Relaxed structures: Sr2CdSb2

In Sr2CdSb2, a fraction x of the Sb atoms was replaced by Bi. Every composition used one cell of 10 atoms with 4 of these sites, and the atoms and the lattice relaxed.

Sr4Cd2BiSb3 (Cm), relaxed in PBEsol (VASP):
{"group": "Cm", "cell": {"a": 17.892, "b": 4.774, "c": 7.714, "beta": 90.11}, "sites": [["Bi", "2a", 0.3249, 0.5, 0.7388], ["Cd", "2a", 0.0943, 0.5, 0.3404], ["Cd", "2a", 0.4076, 0, 0.8411], ["Sb", "2a", 0.0673, 0.5, 0.719], ["Sb", "2a", 0.1731, 0, 0.2456], ["Sb", "2a", 0.4336, 0, 0.2184], ["Sr", "2a", 0.0248, 0, 0.0038], ["Sr", "2a", 0.1998, 0, 0.678], ["Sr", "2a", 0.2978, 0.5, 0.1821], ["Sr", "2a", 0.4768, 0.5, 0.5022]]}

Sr4Cd2BiSb3 (Cm), relaxed in r2SCAN (VASP):
{"group": "Cm", "cell": {"a": 18.117, "b": 4.803, "c": 7.923, "beta": 90.01}, "sites": [["Bi", "2a", 0.3254, 0.5, 0.7448], ["Cd", "2a", 0.0938, 0.5, 0.3432], ["Cd", "2a", 0.408, 0, 0.8445], ["Sb", "2a", 0.0663, 0.5, 0.7163], ["Sb", "2a", 0.1725, 0, 0.2498], ["Sb", "2a", 0.4346, 0, 0.2161], ["Sr", "2a", 0.0271, 0, 0.0037], ["Sr", "2a", 0.2001, 0, 0.672], ["Sr", "2a", 0.2978, 0.5, 0.1766], ["Sr", "2a", 0.4744, 0.5, 0.5024]]}

Sr2CdBiSb (Cmc21), relaxed in PBEsol (VASP):
{"group": "Cmc2_1", "cell": {"a": 4.809, "b": 18.055, "c": 7.649}, "sites": [["Bi", "4a", 0, 0.1749, 0.2359], ["Cd", "4a", 0, 0.4067, 0.8392], ["Sb", "4a", 0, 0.4336, 0.2195], ["Sr", "4a", 0, 0.0221, 0.0025], ["Sr", "4a", 0, 0.1989, 0.6876]]}

Sr2CdBiSb (Cmc21), relaxed in r2SCAN (VASP):
{"group": "Cmc2_1", "cell": {"a": 4.834, "b": 18.276, "c": 7.871}, "sites": [["Bi", "4a", 0, 0.1744, 0.2419], ["Cd", "4a", 0, 0.4071, 0.8432], ["Sb", "4a", 0, 0.4346, 0.2169], ["Sr", "4a", 0, 0.0248, 0.0028], ["Sr", "4a", 0, 0.1992, 0.68]]}

Sr4Cd2Bi3Sb (Cm), relaxed in PBEsol (VASP):
{"group": "Cm", "cell": {"a": 18.055, "b": 4.838, "c": 7.714, "beta": 90.21}, "sites": [["Bi", "2a", 0.0692, 0.5, 0.7238], ["Bi", "2a", 0.1743, 0, 0.2359], ["Bi", "2a", 0.3256, 0.5, 0.7387], ["Cd", "2a", 0.0927, 0.5, 0.3362], ["Cd", "2a", 0.4061, 0, 0.8423], ["Sb", "2a", 0.4327, 0, 0.2206], ["Sr", "2a", 0.0209, 0, 0.0051], ["Sr", "2a", 0.2016, 0, 0.6808], ["Sr", "2a", 0.2998, 0.5, 0.1836], ["Sr", "2a", 0.4772, 0.5, 0.5024]]}

Sr4Cd2Bi3Sb (Cm), relaxed in r2SCAN (VASP):
{"group": "Cm", "cell": {"a": 18.272, "b": 4.856, "c": 7.945, "beta": 90.2}, "sites": [["Bi", "2a", 0.0678, 0.5, 0.7205], ["Bi", "2a", 0.174, 0, 0.2426], ["Bi", "2a", 0.326, 0.5, 0.7446], ["Cd", "2a", 0.0923, 0.5, 0.3403], ["Cd", "2a", 0.4066, 0, 0.8462], ["Sb", "2a", 0.4338, 0, 0.2176], ["Sr", "2a", 0.024, 0, 0.0053], ["Sr", "2a", 0.2016, 0, 0.6738], ["Sr", "2a", 0.2996, 0.5, 0.1757], ["Sr", "2a", 0.4743, 0.5, 0.5027]]}

Sr2CdBi2 (Cmc21), relaxed in HSE06 (VASP):
{"group": "Cmc2_1", "cell": {"a": 4.885, "b": 18.271, "c": 8.013}, "sites": [["Bi", "4a", 0, 0.1736, 0.2449], ["Bi", "4a", 0, 0.4317, 0.2212], ["Cd", "4a", 0, 0.4066, 0.8431], ["Sr", "4a", 0, 0.0248, 0.0052], ["Sr", "4a", 0, 0.2025, 0.6703]]}
